Relaxed structures from a DFT study of antisite disorder in TiSi2 (Cmcm); long-range order parameter 0.91, where 1 is ordered and 0 random

They can include metastable forms, forms that only their symmetry keeps from distorting, and reference structures, such as a clean host or a free molecule. Many lattices were held, and may come from another functional. Learned potentials proposed many of the starting structures, and made any amorphous part.

A periodic cell (132 Si and 66 Ti atoms), relaxed in PBEsol with the lattice free:
198
Lattice="1.7774 -6.6385 -10.7106 14.2602 0.0027 3.5749 -0.0021 -13.2855 7.145" pbc="T T T"
Ti 1.776 -7.978 -9.851
Si 7.112 -7.404 -8.067
Si 1.781 -9.961 -8.047
Si 3.543 -7.423 -8.032
Si 10.691 -7.403 -8.045
Ti 1.764 -5.266 -8.048
Si 1.77 -12.551 -6.252
Si 5.313 -12.523 -6.26
Si 3.547 -9.979 -6.251
Si 7.062 -9.994 -6.275
Ti 1.774 -7.997 -6.269
Ti 5.322 -8 -6.283
Ti 8.924 -8.045 -6.278
Ti 12.477 -8.011 -6.25
Si 10.767 -10.01 -6.244
Si 7.124 -5.937 -6.194
Si 3.556 -5.792 -6.249
Si 10.679 -5.835 -6.215
Si 8.824 -13.724 -4.562
Si 1.769 -14.18 -4.458
Ti 3.529 -11.951 -4.481
Ti 14.277 -11.929 -4.467
Si 1.775 -9.979 -4.469
Si 5.312 -9.942 -4.472
Si 10.719 -7.468 -4.475
Si 3.526 -7.439 -4.499
Si 14.266 -7.427 -4.472
Ti 1.767 -5.292 -4.467
Ti 5.342 -5.311 -4.455
Si 3.544 -3.321 -4.453
Si 3.733 -16.529 -4.4
Si 5.335 -14.059 -4.392
Ti 10.82 -11.953 -4.351
Ti 7.024 -11.902 -4.439
Si 8.924 -9.997 -4.395
Si 12.514 -9.963 -4.444
Si 7.12 -7.614 -4.421
Ti 8.894 -5.328 -4.439
Ti 12.463 -5.287 -4.405
Si 10.664 -14.545 -3.311
Si 1.763 -16.613 -2.768
Si 8.879 -16.716 -2.686
Si 12.421 -16.567 -2.671
Si 1.773 -12.525 -2.702
Si 5.371 -12.337 -2.665
Si 3.553 -9.99 -2.684
Si 10.744 -9.969 -2.659
Si 14.281 -9.981 -2.667
Ti 1.77 -8.018 -2.684
Ti 5.223 -7.962 -2.679
Ti 9.016 -7.991 -2.677
Ti 12.507 -7.992 -2.678
Si 3.542 -5.874 -2.678
Si 7.115 -5.877 -2.68
Si 10.696 -5.878 -2.663
Si 14.269 -5.836 -2.675
Si 5.339 -3.364 -2.654
Si 1.786 -3.32 -2.686
Si 3.674 -19.074 -2.635
Si 5.359 -16.593 -2.618
Ti 3.53 -14.616 -2.635
Ti 7.164 -14.623 -2.633
Ti 14.235 -14.636 -2.619
Si 12.537 -12.526 -2.615
Si 8.835 -12.215 -2.62
Ti 7.096 -9.906 -2.614
Si 8.898 -3.365 -2.64
Si 9.405 -14.241 -1.27
Ti 3.607 -11.958 -0.971
Si 1.762 -10.016 -0.952
Ti 12.383 -18.561 -0.881
Si 3.538 -16.573 -0.863
Si 12.393 -14.19 -0.898
Si 5.303 -14.052 -0.898
Ti 10.726 -11.922 -0.862
Ti 14.283 -11.938 -0.876
Si 8.943 -9.954 -0.855
Si 12.503 -9.968 -0.893
Si 7.122 -7.572 -0.921
Si 3.516 -7.482 -0.872
Si 10.729 -7.474 -0.87
Si 14.27 -7.445 -0.896
Ti 1.755 -5.303 -0.898
Ti 5.332 -5.337 -0.895
Ti 8.907 -5.34 -0.896
Ti 12.499 -5.293 -0.897
Si 7.12 -3.374 -0.883
Si 3.55 -3.334 -0.907
Si 10.699 -3.337 -0.895
Si 14.267 -3.299 -0.88
Ti 5.381 -18.554 -0.829
Ti 8.892 -18.557 -0.821
Si 7.131 -16.607 -0.845
Si 10.654 -16.544 -0.843
Si 14.049 -16.506 -0.784
Si 1.765 -13.89 -0.77
Ti 7.08 -11.909 -0.769
Si 5.295 -9.942 -0.829
Si 7.441 -14.425 0.255
Si 7.125 -5.893 0.844
Si 14.141 -19.069 0.918
Si 1.774 -16.567 0.904
Si 5.324 -16.557 0.932
Ti 3.556 -14.619 0.939
Si 8.921 -12.515 0.883
Si 12.455 -12.533 0.867
Ti 1.794 -11.872 0.906
Si 3.596 -9.997 0.946
Si 10.691 -9.968 0.892
Si 14.244 -9.984 0.887
Si 7.143 -9.927 0.937
Ti 1.755 -8.073 0.89
Ti 5.327 -7.973 0.926
Ti 8.927 -7.968 0.926
Ti 12.495 -8.001 0.89
Si 3.503 -5.864 0.87
Si 10.749 -5.838 0.865
Si 14.262 -5.847 0.89
Si 1.765 -3.339 0.881
Si 5.307 -3.349 0.871
Si 8.929 -3.342 0.873
Si 12.484 -3.326 0.888
Ti 3.525 -1.372 0.896
Ti 7.124 -1.4 0.914
Ti 10.682 -1.386 0.892
Si 8.916 -16.613 0.976
Si 12.417 -16.62 0.98
Ti 10.672 -14.657 0.952
Ti 14.237 -14.604 0.965
Si 5.301 -12.504 0.967
Si 5.524 -14.258 2.57
Si 8.765 -14.17 2.621
Si 1.787 -13.841 2.649
Ti 14.159 -11.962 2.596
Ti 5.246 -5.323 2.568
Ti 9.012 -5.316 2.563
Si 7.124 -3.365 2.59
Si 7.113 -16.576 2.709
Si 10.675 -16.63 2.749
Si 14.258 -16.575 2.713
Si 12.446 -14.097 2.707
Ti 7.132 -11.897 2.746
Ti 10.695 -11.937 2.672
Si 12.461 -9.973 2.666
Si 5.349 -9.93 2.704
Si 8.948 -9.934 2.703
Si 3.533 -7.483 2.67
Si 14.273 -7.462 2.666
Si 10.721 -7.444 2.675
Ti 1.76 -5.311 2.678
Ti 12.501 -5.3 2.687
Si 3.538 -3.33 2.653
Si 10.715 -3.325 2.66
Si 14.26 -3.316 2.665
Si 12.431 -0.815 2.662
Ti 3.628 -11.93 2.802
Si 7.141 -7.233 2.785
Si 1.658 -10.044 2.863
Si 5.296 -12.648 4.42
Si 7.132 -9.801 4.403
Ti 12.523 -8.02 4.426
Si 10.705 -5.828 4.444
Ti 7.157 -5.21 4.423
Si 12.485 -16.591 4.492
Ti 3.579 -14.653 4.457
Ti 7.135 -14.69 4.507
Ti 10.668 -14.655 4.488
Ti 14.241 -14.601 4.504
Si 8.968 -12.556 4.461
Si 12.433 -12.506 4.465
Si 3.606 -9.953 4.468
Si 10.733 -9.964 4.502
Si 14.187 -10.037 4.469
Ti 1.813 -8.01 4.484
Ti 8.953 -7.957 4.503
Ti 5.33 -7.917 4.475
Si 14.265 -5.915 4.49
Si 12.497 -3.334 4.457
Si 1.671 -12.357 4.552
Si 7.031 -11.826 5.789
Si 1.823 -14.092 6.23
Si 8.871 -10.047 6.247
Si 10.857 -7.419 6.212
Si 5.345 -14.104 6.308
Si 8.901 -14.106 6.287
Si 12.446 -14.05 6.301
Ti 14.154 -11.999 6.276
Ti 3.621 -11.928 6.272
Ti 10.675 -11.923 6.29
Si 5.322 -9.89 6.271
Si 14.264 -7.589 6.285
Si 12.543 -9.954 6.364
Si 0.012 -12.272 6.6
Ti 14.268 -14.651 8.025
Si 5.488 -12.385 7.986
Si 8.764 -12.441 7.979
Si 12.497 -12.382 8.117
Ti 14.209 -10.367 8.491

A periodic cell (132 Si and 66 Ti atoms), relaxed in PBEsol with the lattice free:
198
Lattice="-8.8774 6.6733 7.1499 3.5116 13.2855 -3.5644 -10.652 0.0176 -10.741" pbc="T T T"
Ti -7.124 11.948 -13.406
Ti -8.892 8.002 -11.614
Si -7.121 9.995 -11.599
Si -8.911 12.504 -11.592
Si -5.382 12.549 -11.629
Si -10.645 3.324 -9.866
Ti -8.89 5.335 -9.92
Ti -3.629 11.983 -9.862
Si -12.33 14.199 -9.901
Si -9.045 14.184 -9.867
Si -5.383 14.217 -9.861
Si -10.662 7.432 -9.809
Si -7.117 7.428 -9.813
Si -8.899 9.99 -9.83
Si -5.361 9.998 -9.817
Ti -10.68 11.952 -9.813
Ti -7.133 11.966 -9.829
Si -10.708 16.577 -9.83
Si -5.371 12.512 -8.061
Si -12.455 12.582 -8.065
Si -8.909 12.561 -8.055
Ti -10.719 1.379 -8.017
Si -12.379 3.41 -8.047
Ti -8.915 3.399 -8.024
Si -10.604 5.752 -8.041
Si -7.175 5.751 -8.049
Ti -12.445 8.048 -8.046
Ti -8.884 8.036 -8.048
Ti -5.338 8.045 -8.047
Si -14.209 10.016 -8.047
Si -10.669 10.012 -8.047
Si -7.117 10.011 -8.037
Si -3.464 9.958 -8.03
Si -1.889 12.46 -7.996
Ti -14.221 14.685 -8.041
Ti -10.698 14.694 -8.002
Ti -7.147 14.656 -8.018
Si -12.466 16.673 -8.027
Si -7.072 3.333 -6.253
Ti -15.972 5.328 -6.261
Ti -12.485 5.331 -6.281
Ti -5.341 5.334 -6.264
Si -7.117 7.442 -6.29
Si -14.21 7.5 -6.262
Si -10.662 7.455 -6.303
Si -15.987 10.013 -6.283
Si -12.438 10.014 -6.267
Si -8.9 10 -6.256
Si -5.349 9.997 -6.263
Ti -14.207 11.984 -6.257
Ti -10.676 11.989 -6.258
Si -12.478 14.137 -6.258
Si -8.893 14.143 -6.256
Si -5.348 14.077 -6.253
Si -15.991 14.156 -6.255
Si -14.257 16.659 -6.27
Si -10.702 16.671 -6.25
Ti -12.48 18.645 -6.258
Si -10.703 3.343 -6.207
Ti -8.889 5.342 -6.15
Si -3.56 7.519 -6.241
Ti -0.035 11.918 -6.212
Ti -7.14 11.971 -6.248
Ti -3.624 11.976 -6.225
Si -7.168 16.625 -6.247
Si -1.868 10.038 -6.104
Si -17.791 10.014 -4.553
Si -1.798 12.725 -4.568
Ti -7.136 1.345 -4.526
Si -8.857 3.256 -4.511
Si -5.216 3.344 -4.506
Si -12.446 3.377 -4.462
Si -3.534 5.798 -4.478
Si -17.749 5.936 -4.46
Si -14.215 5.876 -4.481
Si -10.766 5.91 -4.485
Si -7.045 5.899 -4.451
Ti -15.973 8.048 -4.507
Ti -8.893 8.041 -4.488
Ti -12.431 8.058 -4.478
Si -14.216 10.026 -4.478
Si -10.661 10.035 -4.477
Si -7.111 10.013 -4.478
Si -15.984 12.54 -4.501
Si -5.353 12.502 -4.452
Si 1.738 12.486 -4.453
Si -12.441 12.577 -4.454
Si -8.902 12.585 -4.454
Ti -14.239 14.696 -4.47
Ti -10.695 14.697 -4.533
Ti -7.101 14.675 -4.492
Si -8.899 16.638 -4.481
Si -12.501 16.677 -4.492
Ti -5.357 8.039 -4.449
Ti -1.796 8.014 -4.406
Si -3.606 10.002 -4.431
Si -0.001 9.975 -4.411
Ti -3.621 14.67 -4.433
Si -8.932 5.272 -3.07
Ti -4.999 1.31 -2.871
Si -10.752 16.666 -2.792
Si -7.042 3.279 -2.694
Ti -12.447 5.332 -2.67
Ti -1.811 5.302 -2.651
Si -3.574 7.443 -2.689
Si -0.013 7.429 -2.673
Si -14.199 7.502 -2.72
Si -10.649 7.512 -2.68
Si -7.113 7.515 -2.663
Si -17.764 7.638 -2.671
Si -16.011 10.009 -2.734
Si -12.436 10.025 -2.697
Si -8.872 10.005 -2.696
Si -5.361 9.995 -2.652
Si -1.802 9.987 -2.658
Ti -0.035 11.933 -2.662
Ti -14.207 12.003 -2.714
Ti -10.655 12.011 -2.679
Ti -7.116 11.976 -2.686
Ti -3.559 11.965 -2.671
Si 1.844 14.04 -2.666
Si -5.334 14.124 -2.683
Si -12.411 14.24 -2.664
Ti -8.931 18.588 -2.727
Ti -5.34 5.33 -2.645
Si 1.752 9.961 -2.646
Si -1.87 14.075 -2.627
Si -8.892 14.224 -2.632
Si -7.195 16.575 -2.599
Si -3.607 16.614 -2.643
Si -3.55 3.436 -2.476
Si 0.02 14.77 -1.265
Si -10.555 5.837 -0.954
Si -7.231 5.804 -0.974
Si -5.353 3.311 -0.864
Si -1.709 3.346 -0.857
Si -8.876 3.418 -0.872
Si -0.034 5.837 -0.9
Si -14.227 5.921 -0.913
Si -3.569 5.898 -0.863
Ti -15.932 8.048 -0.938
Ti -8.858 8.046 -0.914
Ti -5.324 8.04 -0.889
Ti -1.791 8.008 -0.886
Ti -12.44 8.052 -0.939
Si -14.245 10.034 -0.946
Si -10.625 10.001 -0.926
Si -7.13 10.005 -0.852
Si -3.562 9.994 -0.885
Si -0.018 9.97 -0.868
Si -8.808 12.39 -0.885
Si -12.511 12.463 -0.907
Si -5.325 12.52 -0.88
Si -10.661 14.109 -0.85
Ti -7.001 14.603 -0.858
Ti -9.227 16.211 -0.865
Si -5.336 16.611 -0.853
Si -7.16 18.677 -0.883
Si -1.796 12.479 -0.847
Ti -3.586 14.666 -0.836
Ti -3.465 1.373 -0.693
Si -12.483 10.059 0.734
Ti -10.667 11.988 0.847
Si -3.553 3.469 0.867
Ti -8.876 5.321 0.922
Ti -5.351 5.333 0.895
Ti -1.794 5.342 0.923
Si -7.08 7.416 0.851
Si -14.198 7.509 0.905
Si -10.587 7.453 0.913
Si -3.563 7.511 0.903
Si -5.333 9.989 0.905
Si -1.796 9.976 0.906
Ti -3.571 11.942 0.916
Ti -7.105 11.967 0.931
Si -5.313 14.091 0.95
Si -8.873 14.165 0.888
Si -7.196 16.588 0.868
Si -3.584 16.638 0.932
Ti -5.358 18.607 0.918
Si -8.975 9.954 0.983
Si -12.323 7.237 2.519
Si -5.357 3.368 2.692
Si -7.086 5.881 2.697
Si -3.578 5.908 2.682
Ti -8.782 7.955 2.69
Ti -5.336 8.03 2.683
Ti -11.076 9.449 2.687
Si -7.106 9.989 2.674
Si -8.944 12.46 2.682
Si -5.333 12.503 2.715
Ti -7.101 14.656 2.733
Si -5.374 16.648 2.678
Si -10.707 7.439 4.407
Si -8.976 9.976 4.351
Si -7.077 7.477 4.485
Ti -7.124 11.959 4.456
Ti -8.873 8.016 6.226

A periodic cell (132 Si and 66 Ti atoms), relaxed in PBEsol with the lattice free:
198
Lattice="10.6586 -0.0053 7.1647 -3.5459 -13.2618 3.5821 8.892 -6.6409 -10.7567" pbc="T T T"
Ti 8.905 -8.003 -9.874
Ti 7.133 -11.966 -8.055
Si 7.111 -7.477 -8.091
Si 8.978 -9.983 -7.989
Si 10.675 -7.561 -8.021
Si 7.143 -19.162 -6.255
Si 5.345 -16.616 -6.26
Si 8.948 -12.594 -6.349
Si 7.146 -9.992 -6.272
Ti 11.021 -9.564 -6.275
Ti 5.374 -8.008 -6.282
Ti 8.785 -7.938 -6.271
Si 12.444 -7.449 -6.257
Si 7.012 -5.803 -6.333
Si 10.575 -5.759 -6.258
Si 8.892 -16.564 -6.209
Si 5.351 -12.472 -6.247
Ti 7.051 -14.608 -6.142
Si 8.973 -9.947 -4.55
Si 3.647 -7.348 -4.573
Ti 5.352 -18.573 -4.489
Ti 8.885 -18.591 -4.455
Si 3.589 -16.584 -4.481
Si 7.102 -16.593 -4.461
Si 10.693 -16.613 -4.46
Si 8.898 -14.028 -4.456
Si 12.492 -14.027 -4.474
Ti 3.548 -11.893 -4.469
Ti 7.138 -11.938 -4.478
Ti 14.226 -11.94 -4.463
Si 5.36 -9.952 -4.496
Si 10.658 -7.583 -4.508
Si 7.105 -7.402 -4.48
Ti 5.346 -5.269 -4.459
Ti 8.87 -5.311 -4.468
Ti 12.425 -5.316 -4.499
Si 5.316 -14.081 -4.435
Ti 10.672 -11.935 -4.422
Si 15.985 -9.967 -4.437
Si 14.169 -7.546 -4.449
Si 12.475 -9.987 -4.308
Si 17.895 -5.981 -2.806
Si 10.745 -19.058 -2.674
Si 1.795 -16.645 -2.683
Si 5.334 -16.605 -2.681
Si 8.886 -16.604 -2.7
Si 12.452 -16.614 -2.671
Ti 3.55 -14.635 -2.682
Ti 7.123 -14.631 -2.672
Ti 10.684 -14.637 -2.705
Ti 14.233 -14.622 -2.665
Si 16.001 -12.48 -2.688
Si 5.326 -12.435 -2.695
Si 7.142 -9.977 -2.727
Si 17.824 -10.001 -2.654
Si 3.596 -9.927 -2.699
Ti 5.361 -7.994 -2.703
Ti 8.858 -7.994 -2.657
Ti 16.003 -8.015 -2.657
Si 10.662 -5.901 -2.712
Si 14.172 -5.898 -2.678
Si 3.586 -5.821 -2.691
Si 7.118 -5.843 -2.679
Si 5.338 -3.308 -2.694
Si 8.885 -12.497 -2.647
Si 12.468 -12.518 -2.64
Si 10.635 -9.98 -2.633
Si 14.254 -9.98 -2.641
Ti 12.444 -8.02 -2.582
Si 16.165 -5.289 -1.38
Si 3.524 -7.522 -0.99
Si 3.569 -16.576 -0.89
Si 7.106 -16.591 -0.907
Si 14.239 -16.601 -0.888
Si 10.655 -16.524 -0.908
Si 8.988 -14.158 -0.852
Si 1.783 -14.074 -0.887
Si 5.334 -14.071 -0.918
Si 16.053 -14.067 -0.899
Ti 3.537 -11.902 -0.932
Ti 7.097 -11.925 -0.911
Ti 10.665 -11.935 -0.893
Ti 14.266 -11.935 -0.893
Si 8.866 -9.962 -0.881
Si 12.455 -9.984 -0.866
Si 16.035 -9.985 -0.875
Si 1.794 -9.855 -0.936
Si 5.353 -9.949 -0.924
Si 7.095 -7.45 -0.893
Si 10.637 -7.452 -0.879
Si 14.225 -7.466 -0.852
Ti 1.801 -5.309 -0.926
Ti 5.355 -5.281 -0.92
Ti 8.898 -5.285 -0.908
Ti 12.418 -5.287 -0.896
Si 3.566 -3.332 -0.935
Si 7.126 -3.317 -0.925
Si 10.654 -3.293 -0.899
Ti 12.443 -18.553 -0.836
Si 12.357 -14.168 -0.82
Si 12.482 -12.455 0.85
Ti 1.867 -7.96 0.81
Si 3.582 -5.875 0.841
Si 14.378 -5.712 0.768
Si 1.748 -3.362 0.835
Si 5.358 -3.336 0.85
Ti 3.564 -1.369 0.812
Si 5.351 -16.598 0.882
Si 8.845 -16.621 0.889
Si 12.396 -16.435 0.863
Ti 0.011 -14.599 0.887
Ti 3.569 -14.621 0.881
Ti 7.109 -14.619 0.878
Ti 14.265 -14.633 0.88
Si 5.281 -12.47 0.852
Si 8.868 -12.464 0.852
Si 1.821 -12.436 0.921
Si 3.562 -9.96 0.883
Si 10.657 -9.956 0.888
Si 14.234 -9.958 0.882
Si 0.03 -9.904 0.874
Si 7.078 -9.947 0.883
Ti 5.319 -7.975 0.897
Ti 8.856 -7.981 0.898
Ti 12.423 -8.001 0.893
Si 0.015 -6.073 0.939
Si 7.091 -5.838 0.869
Si 10.679 -5.823 0.874
Si 8.866 -3.318 0.893
Si 12.417 -3.306 0.898
Si 10.394 -14.595 1.378
Si 3.584 -3.352 2.519
Si 12.474 -14.082 2.634
Ti 6.998 -11.924 2.557
Ti 10.729 -11.95 2.58
Si 8.866 -9.988 2.63
Ti 1.796 -5.316 2.62
Ti 8.874 -5.314 2.599
Si 10.69 -16.677 2.712
Si -1.755 -14.08 2.688
Si 1.794 -14.053 2.665
Si 5.331 -14.073 2.663
Ti 0.02 -11.871 2.715
Ti 3.561 -11.913 2.713
Si 12.429 -9.952 2.667
Si -1.802 -9.893 2.7
Si 1.839 -9.896 2.712
Si 5.307 -9.935 2.674
Ti 0.003 -7.966 2.703
Si 3.535 -7.369 2.721
Si 7.089 -7.392 2.709
Si 10.587 -7.379 2.701
Ti 5.325 -5.304 2.669
Ti 12.485 -5.307 2.653
Si 7.05 -3.31 2.667
Si 10.684 -3.311 2.673
Si 14.223 -3.294 2.682
Si 5.274 -0.895 2.671
Si 8.762 -13.789 2.867
Si 12.479 -7.798 4.083
Ti 3.553 -14.617 4.436
Ti 10.679 -14.624 4.446
Si 12.459 -3.341 4.449
Ti 7.074 -14.606 4.489
Si 1.781 -12.49 4.499
Si 5.353 -12.533 4.498
Si 12.411 -12.523 4.466
Ti 8.85 -11.859 4.505
Si 3.566 -9.969 4.51
Si 7.015 -10.018 4.481
Si 10.684 -9.987 4.469
Ti 8.85 -8.066 4.471
Ti 5.329 -8.013 4.475
Si 3.507 -5.714 4.496
Si 7.151 -5.692 4.474
Si 10.604 -5.603 4.452
Ti 8.835 -3.355 4.465
Si 5.154 -3.287 4.493
Ti 6.993 -1.363 4.489
Ti 10.754 -1.349 4.459
Ti 1.858 -7.976 4.612
Si 10.773 -7.461 6.092
Si 8.913 -13.864 6.154
Si 7.076 -7.39 6.216
Si 10.672 -3.33 6.248
Si 8.883 -1.068 6.213
Si 5.314 -14.19 6.32
Ti 3.571 -11.958 6.271
Si 5.316 -9.953 6.305
Si 8.864 -9.996 6.324
Ti 8.9 -5.335 6.335
Ti 6.997 -11.975 6.413
Ti 10.759 -11.915 6.379
Ti 8.818 -7.969 7.923
Si 5.294 -12.532 8.134
Si 8.911 -12.491 8.087
Si 7.089 -9.953 8.069
Ti 7.159 -11.917 9.841
